Relaxed point defects in Mg3PuN4 (P2/c)

Each is one defect in a periodic cell, named by the atoms that it adds and removes. Nearby atoms may have rearranged, and its site needn't be the most stable one. Unless it was free, the lattice is the bulk crystal's, which may come from another functional.

One interstitial H atom (HMg24N32Pu8, net moment 1 μB), relaxed in r2SCAN with the lattice free:
65
Lattice="3.417 -0.007 5.2403 4.2682 -0.0204 -10.5311 6.3633 12.4987 -15.7877" pbc="T T T"
H 11.538 12.336 -24.047
N 10.764 11.767 -23.696
N 12.65 11.629 -21.21
N 9.991 10.007 -20.99
Mg 8.037 10.139 -19.778
Mg 10.712 11.674 -19.742
N 8.963 8.568 -18.495
N 11.581 10.037 -18.496
N 8.831 11.643 -18.344
Mg 6.923 5.507 -17.107
Mg 6.92 8.508 -17.094
Pu 9.707 10.186 -17.136
Mg 6.916 11.734 -17.118
Mg 12.413 11.804 -17.129
N 10.495 8.638 -15.889
N 10.606 11.694 -15.864
N 7.832 10.02 -15.753
N 7.763 7.038 -15.702
Mg 8.848 11.651 -14.63
Mg 8.621 5.445 -14.464
Pu 8.641 8.482 -14.488
N 9.506 7.044 -13.254
N 9.44 10.023 -13.227
N 6.689 5.409 -13.056
N 6.79 8.702 -13.036
Mg 4.795 2.255 -11.839
Pu 7.557 3.941 -11.837
Mg 4.796 5.524 -11.834
Mg 7.548 6.999 -11.804
Mg 4.785 8.545 -11.819
Pu 7.566 10.197 -11.849
N 8.435 5.38 -10.623
N 5.71 3.752 -10.447
N 5.643 7.026 -10.448
N 8.336 8.553 -10.447
Pu 6.493 2.216 -9.21
Mg 3.725 3.926 -9.189
Mg 9.261 3.904 -9.213
Mg 6.491 5.429 -9.207
Mg 9.251 6.93 -9.232
Mg 3.749 6.966 -9.205
Pu 6.517 8.485 -9.213
Mg 9.241 10.162 -9.228
N 7.282 3.756 -7.958
N 7.366 7.032 -7.979
N 4.648 2.438 -7.796
N 4.562 5.407 -7.801
Pu 5.441 3.954 -6.576
Mg 5.453 7.01 -6.611
Mg 5.353 0.802 -6.486
N 6.307 5.399 -5.374
N 6.229 2.392 -5.297
N 3.509 0.803 -5.187
N 3.574 3.798 -5.177
Mg 7.041 0.726 -4.056
Mg 1.623 0.689 -3.954
Pu 4.347 2.28 -3.937
N 5.195 0.828 -2.747
N 5.152 3.814 -2.68
N 2.492 2.422 -2.56
Mg 3.323 0.759 -1.325
Mg 6.063 2.311 -1.322
N 4.08 2.431 -0.066
N 1.367 0.77 0.096
N 3.085 0.762 2.525
